Relaxed structures from a DFT study of SiBrCl2 adsorbed on Si-terminated TaSi2(10-12)

They can include metastable forms and reference structures, such as a clean host or a free molecule. Learned potentials proposed many of the starting structures, and made any amorphous part.

A slab (BrCl2Si61Ta27), relaxed in rev-vdW-DF2 with the first 45 atoms held:
91
Lattice="14.3049 0 0 -4.6427 10.6756 0 0 0 25" pbc="T T F"
Si 10.787 1.638 6
Si 6.519 2.264 6.038
Si -0.298 5.197 6
Si 9.74 5.822 6.038
Si 2.923 8.755 6
Si -1.344 9.381 6.038
Si 13.721 0.529 6.488
Si 2.636 4.087 6.488
Si 5.857 7.646 6.488
Ta 8.317 0.564 6.88
Si 4.068 1.101 6.86
Ta 11.538 4.123 6.88
Si 7.289 4.66 6.86
Ta 0.454 7.681 6.88
Si 10.509 8.218 6.86
Ta 0.257 3.004 7.31
Ta 3.478 6.563 7.31
Ta 6.698 10.121 7.31
Ta 1.67 0.107 7.74
Ta 4.891 3.665 7.74
Ta 8.112 7.224 7.74
Si 9.069 3.049 7.759
Si -2.015 6.607 7.759
Si 1.205 10.166 7.759
Si 12.182 1.921 8.132
Si 1.098 5.48 8.132
Si 4.319 9.038 8.132
Si 6.761 2.045 8.581
Si 2.493 2.671 8.62
Si 9.981 5.604 8.581
Si 5.714 6.229 8.62
Si -1.103 9.162 8.581
Si 8.935 9.788 8.62
Si 9.695 0.936 9.069
Si -1.389 4.494 9.069
Si 1.831 8.053 9.069
Si 0.042 1.508 9.442
Si 3.263 5.067 9.442
Si 6.483 8.625 9.442
Ta 4.291 0.971 9.461
Ta 7.512 4.53 9.461
Ta 10.733 8.088 9.461
Ta 10.536 3.411 9.891
Ta -0.548 6.97 9.891
Ta 2.672 10.528 9.891
Ta 11.953 0.509 10.306
Si 5.039 3.435 10.313
Ta 0.866 4.071 10.301
Si 8.293 7.011 10.336
Ta 4.077 7.636 10.295
Si -2.819 10.558 10.311
Si 8.178 2.328 10.7
Si 11.391 5.9 10.722
Si 0.307 9.444 10.691
Si 12.783 3.076 11.163
Si 5.897 5.997 11.182
Si 1.694 6.639 11.166
Si 4.908 10.196 11.175
Si 2.706 2.459 11.261
Si 9.148 9.556 11.264
Si 5.644 1.358 11.718
Si 8.871 4.943 11.735
Si -2.227 8.482 11.708
Ta 0.292 1.4 12.025
Ta 3.504 4.966 12.022
Ta 6.706 8.514 12.02
Si 10.414 1.894 12.195
Si -0.665 5.465 12.193
Si 2.536 9.035 12.203
Ta 3.322 0.231 12.391
Ta 6.538 3.794 12.391
Ta 9.751 7.356 12.504
Ta 7.907 0.893 12.836
Ta 0.05 8.03 12.831
Si 1.135 3.824 12.942
Ta 11.157 4.45 12.875
Si 4.349 7.363 12.932
Si 12.204 0.215 12.958
Si 4.152 2.661 13.25
Si 7.209 6.237 13.206
Si -3.702 9.814 13.246
Si 12.758 2.576 13.544
Si 8.841 3.25 13.535
Si 1.695 6.217 13.57
Si -2.149 6.872 13.583
Si 4.867 9.728 13.583
Si 0.999 10.427 13.619
Si 10.753 4.893 15.385
Br 9.236 6.812 15.371
Cl 9.727 3.586 16.677
Cl -2.046 5.604 16.667

A slab (BrCl2Si61Ta27), relaxed in rev-vdW-DF2 with the first 45 atoms held:
91
Lattice="14.3049 0 0 -4.6427 10.6756 0 0 0 25" pbc="T T F"
Si 10.787 1.638 6
Si 6.519 2.264 6.038
Si -0.298 5.197 6
Si 9.74 5.822 6.038
Si 2.923 8.755 6
Si -1.344 9.381 6.038
Si 13.721 0.529 6.488
Si 2.636 4.087 6.488
Si 5.857 7.646 6.488
Ta 8.317 0.564 6.88
Si 4.068 1.101 6.86
Ta 11.538 4.123 6.88
Si 7.289 4.66 6.86
Ta 0.454 7.681 6.88
Si 10.509 8.218 6.86
Ta 0.257 3.004 7.31
Ta 3.478 6.563 7.31
Ta 6.698 10.121 7.31
Ta 1.67 0.107 7.74
Ta 4.891 3.665 7.74
Ta 8.112 7.224 7.74
Si 9.069 3.049 7.759
Si -2.015 6.607 7.759
Si 1.205 10.166 7.759
Si 12.182 1.921 8.132
Si 1.098 5.48 8.132
Si 4.319 9.038 8.132
Si 6.761 2.045 8.581
Si 2.493 2.671 8.62
Si 9.981 5.604 8.581
Si 5.714 6.229 8.62
Si -1.103 9.162 8.581
Si 8.935 9.788 8.62
Si 9.695 0.936 9.069
Si -1.389 4.494 9.069
Si 1.831 8.053 9.069
Si 0.042 1.508 9.442
Si 3.263 5.067 9.442
Si 6.483 8.625 9.442
Ta 4.291 0.971 9.461
Ta 7.512 4.53 9.461
Ta 10.733 8.088 9.461
Ta 10.536 3.411 9.891
Ta -0.548 6.97 9.891
Ta 2.672 10.528 9.891
Ta 11.948 0.52 10.304
Si 5.041 3.439 10.308
Ta 0.861 4.075 10.306
Si 8.28 7.001 10.335
Ta 4.08 7.641 10.298
Si -2.818 10.565 10.313
Si 8.177 2.325 10.694
Si 11.399 5.872 10.742
Si 0.313 9.448 10.69
Si 12.767 3.098 11.192
Si 5.89 6.013 11.215
Si 1.696 6.642 11.167
Si 9.14 9.555 11.232
Si 4.908 10.204 11.169
Si 2.703 2.462 11.265
Si 5.643 1.359 11.716
Si 8.905 4.902 11.706
Si -2.2 8.484 11.688
Ta 0.28 1.413 12.023
Ta 3.511 4.969 12.024
Ta 6.713 8.536 12.01
Si 10.419 1.907 12.204
Si -0.663 5.466 12.219
Si 2.544 9.036 12.203
Ta 3.326 0.234 12.394
Ta 6.542 3.795 12.372
Ta 9.783 7.357 12.48
Ta 7.904 0.897 12.83
Ta 0.069 8.044 12.835
Ta 11.133 4.469 12.942
Si 4.353 7.376 12.94
Si 12.223 0.222 12.955
Si 1.143 3.824 12.951
Si 4.161 2.67 13.248
Si 7.352 6.268 13.203
Si -3.723 9.827 13.202
Si 8.815 3.236 13.547
Si 12.762 2.591 13.58
Si 1.697 6.215 13.57
Si -2.132 6.93 13.568
Si 4.894 9.755 13.575
Si 1.006 10.43 13.62
Si 9.677 6.961 15.031
Cl 10.712 5.056 15.606
Br 7.533 6.43 15.974
Cl 10.372 8.206 16.558

A slab (BrCl2Si61Ta27), relaxed in rev-vdW-DF2 with the first 45 atoms held:
91
Lattice="14.3049 0 0 -4.6427 10.6756 0 0 0 25" pbc="T T F"
Si 10.787 1.638 6
Si 6.519 2.264 6.038
Si -0.298 5.197 6
Si 9.74 5.822 6.038
Si 2.923 8.755 6
Si -1.344 9.381 6.038
Si 13.721 0.529 6.488
Si 2.636 4.087 6.488
Si 5.857 7.646 6.488
Ta 8.317 0.564 6.88
Si 4.068 1.101 6.86
Ta 11.538 4.123 6.88
Si 7.289 4.66 6.86
Ta 0.454 7.681 6.88
Si 10.509 8.218 6.86
Ta 0.257 3.004 7.31
Ta 3.478 6.563 7.31
Ta 6.698 10.121 7.31
Ta 1.67 0.107 7.74
Ta 4.891 3.665 7.74
Ta 8.112 7.224 7.74
Si 9.069 3.049 7.759
Si -2.015 6.607 7.759
Si 1.205 10.166 7.759
Si 12.182 1.921 8.132
Si 1.098 5.48 8.132
Si 4.319 9.038 8.132
Si 6.761 2.045 8.581
Si 2.493 2.671 8.62
Si 9.981 5.604 8.581
Si 5.714 6.229 8.62
Si -1.103 9.162 8.581
Si 8.935 9.788 8.62
Si 9.695 0.936 9.069
Si -1.389 4.494 9.069
Si 1.831 8.053 9.069
Si 0.042 1.508 9.442
Si 3.263 5.067 9.442
Si 6.483 8.625 9.442
Ta 4.291 0.971 9.461
Ta 7.512 4.53 9.461
Ta 10.733 8.088 9.461
Ta 10.536 3.411 9.891
Ta -0.548 6.97 9.891
Ta 2.672 10.528 9.891
Ta 11.948 0.514 10.301
Si 5.049 3.452 10.313
Ta 0.865 4.08 10.298
Si 8.264 7 10.316
Ta 4.088 7.634 10.304
Si -2.821 10.559 10.309
Si 8.179 2.326 10.696
Si 11.397 5.883 10.697
Si 0.318 9.454 10.697
Si 1.712 6.665 11.136
Si 2.702 2.462 11.248
Si 12.775 3.077 11.174
Si 4.913 10.202 11.178
Si 5.923 6.023 11.265
Si 9.143 9.574 11.256
Si 5.657 1.379 11.686
Si 8.872 4.921 11.717
Si -2.2 8.484 11.716
Ta 0.284 1.398 12.023
Ta 3.499 4.968 12.032
Ta 6.728 8.528 12.028
Si 10.403 1.926 12.212
Si -0.677 5.459 12.213
Si 2.544 9.05 12.22
Ta 3.325 0.243 12.374
Ta 6.548 3.795 12.387
Ta 9.774 7.351 12.388
Ta 7.909 0.924 12.841
Ta 11.139 4.468 12.844
Si 12.212 0.256 12.944
Si 1.127 3.761 12.909
Si 4.344 7.389 12.949
Ta 0.086 8.034 12.875
Si 4.161 2.661 13.238
Si 7.372 6.226 13.245
Si -3.712 9.778 13.238
Si 12.751 2.628 13.579
Si 8.865 3.318 13.623
Si 1.626 6.07 13.555
Si -2.224 6.855 13.583
Si 4.9 9.772 13.582
Si 0.992 10.475 13.603
Si 0.552 8.008 15.413
Br 1.247 5.678 16.037
Cl 2.249 8.901 16.275
Cl -0.918 8.353 16.849

A slab (BrCl2Si61Ta27), relaxed in rev-vdW-DF2 with the first 45 atoms held:
91
Lattice="14.3049 0 0 -4.6427 10.6756 0 0 0 25" pbc="T T F"
Si 10.787 1.638 6
Si 6.519 2.264 6.038
Si -0.298 5.197 6
Si 9.74 5.822 6.038
Si 2.923 8.755 6
Si -1.344 9.381 6.038
Si 13.721 0.529 6.488
Si 2.636 4.087 6.488
Si 5.857 7.646 6.488
Ta 8.317 0.564 6.88
Si 4.068 1.101 6.86
Ta 11.538 4.123 6.88
Si 7.289 4.66 6.86
Ta 0.454 7.681 6.88
Si 10.509 8.218 6.86
Ta 0.257 3.004 7.31
Ta 3.478 6.563 7.31
Ta 6.698 10.121 7.31
Ta 1.67 0.107 7.74
Ta 4.891 3.665 7.74
Ta 8.112 7.224 7.74
Si 9.069 3.049 7.759
Si -2.015 6.607 7.759
Si 1.205 10.166 7.759
Si 12.182 1.921 8.132
Si 1.098 5.48 8.132
Si 4.319 9.038 8.132
Si 6.761 2.045 8.581
Si 2.493 2.671 8.62
Si 9.981 5.604 8.581
Si 5.714 6.229 8.62
Si -1.103 9.162 8.581
Si 8.935 9.788 8.62
Si 9.695 0.936 9.069
Si -1.389 4.494 9.069
Si 1.831 8.053 9.069
Si 0.042 1.508 9.442
Si 3.263 5.067 9.442
Si 6.483 8.625 9.442
Ta 4.291 0.971 9.461
Ta 7.512 4.53 9.461
Ta 10.733 8.088 9.461
Ta 10.536 3.411 9.891
Ta -0.548 6.97 9.891
Ta 2.672 10.528 9.891
Ta 11.948 0.518 10.305
Si 5.042 3.441 10.31
Ta 0.862 4.075 10.306
Si 8.274 6.999 10.333
Ta 4.083 7.638 10.297
Si -2.819 10.563 10.313
Si 8.175 2.329 10.698
Si 11.397 5.877 10.745
Si 0.312 9.448 10.689
Si 12.77 3.094 11.188
Si 5.909 6.013 11.216
Si 1.696 6.642 11.166
Si 9.139 9.553 11.229
Si 4.91 10.2 11.172
Si 2.705 2.461 11.257
Si 5.641 1.363 11.717
Si 8.892 4.92 11.715
Si -2.21 8.486 11.698
Ta 0.282 1.412 12.023
Ta 3.51 4.97 12.021
Ta 6.713 8.528 12.015
Si 10.431 1.899 12.204
Si -0.657 5.458 12.207
Si 2.545 9.034 12.202
Ta 3.325 0.235 12.393
Ta 6.539 3.8 12.386
Ta 9.77 7.361 12.492
Ta 7.903 0.89 12.832
Ta 0.066 8.042 12.829
Ta 11.135 4.469 12.943
Si 4.352 7.371 12.94
Si 12.23 0.22 12.956
Si 1.152 3.822 12.95
Si 7.333 6.244 13.211
Si -3.738 9.829 13.21
Si 4.142 2.67 13.252
Si 8.818 3.221 13.525
Si 12.774 2.602 13.578
Si 1.694 6.215 13.571
Si -2.123 6.908 13.561
Si 4.886 9.743 13.578
Si 1.004 10.427 13.617
Si 9.695 7.031 15.088
Cl 10.597 4.998 15.559
Cl 7.909 6.861 16.226
Br -3.362 8.29 16.534

A slab (BrCl2Si61Ta27), relaxed in rev-vdW-DF2 with the first 45 atoms held:
91
Lattice="14.3049 0 0 -4.6427 10.6756 0 0 0 25" pbc="T T F"
Si 10.787 1.638 6
Si 6.519 2.264 6.038
Si -0.298 5.197 6
Si 9.74 5.822 6.038
Si 2.923 8.755 6
Si -1.344 9.381 6.038
Si 13.721 0.529 6.488
Si 2.636 4.087 6.488
Si 5.857 7.646 6.488
Ta 8.317 0.564 6.88
Si 4.068 1.101 6.86
Ta 11.538 4.123 6.88
Si 7.289 4.66 6.86
Ta 0.454 7.681 6.88
Si 10.509 8.218 6.86
Ta 0.257 3.004 7.31
Ta 3.478 6.563 7.31
Ta 6.698 10.121 7.31
Ta 1.67 0.107 7.74
Ta 4.891 3.665 7.74
Ta 8.112 7.224 7.74
Si 9.069 3.049 7.759
Si -2.015 6.607 7.759
Si 1.205 10.166 7.759
Si 12.182 1.921 8.132
Si 1.098 5.48 8.132
Si 4.319 9.038 8.132
Si 6.761 2.045 8.581
Si 2.493 2.671 8.62
Si 9.981 5.604 8.581
Si 5.714 6.229 8.62
Si -1.103 9.162 8.581
Si 8.935 9.788 8.62
Si 9.695 0.936 9.069
Si -1.389 4.494 9.069
Si 1.831 8.053 9.069
Si 0.042 1.508 9.442
Si 3.263 5.067 9.442
Si 6.483 8.625 9.442
Ta 4.291 0.971 9.461
Ta 7.512 4.53 9.461
Ta 10.733 8.088 9.461
Ta 10.536 3.411 9.891
Ta -0.548 6.97 9.891
Ta 2.672 10.528 9.891
Ta 11.946 0.513 10.298
Si 5.066 3.449 10.332
Ta 0.854 4.078 10.285
Si 8.262 6.991 10.311
Ta 4.086 7.627 10.299
Si -2.823 10.564 10.318
Si 8.174 2.331 10.71
Si 11.403 5.884 10.692
Si 0.316 9.436 10.697
Si 2.635 2.416 11.18
Si 12.77 3.078 11.162
Si 1.682 6.644 11.17
Si 9.139 9.567 11.234
Si 4.914 10.196 11.17
Si 5.914 5.997 11.274
Si 5.664 1.347 11.741
Si 8.861 4.895 11.724
Si -2.23 8.496 11.741
Ta 0.269 1.409 12.011
Ta 3.474 4.957 12.004
Ta 6.735 8.521 12.019
Si 10.419 1.911 12.198
Si -0.675 5.472 12.194
Si 2.556 9.019 12.185
Ta 3.348 0.226 12.415
Ta 9.77 7.335 12.382
Ta 6.549 3.78 12.471
Ta 7.938 0.888 12.84
Ta 11.138 4.471 12.833
Ta 0.046 8.024 12.842
Si 12.215 0.273 12.943
Si 1.116 3.8 12.934
Si 4.347 7.331 12.951
Si 4.095 2.702 13.179
Si 7.416 6.256 13.235
Si -3.774 9.776 13.304
Si 12.797 2.673 13.566
Si 8.921 3.279 13.625
Si 1.659 6.182 13.574
Si -2.2 6.831 13.611
Si 4.896 9.707 13.567
Si 1.07 10.36 13.622
Si 2.482 0.179 14.829
Br 5.504 3.196 15.081
Cl 1.468 1.663 15.905
Cl -1.445 9.656 16.382
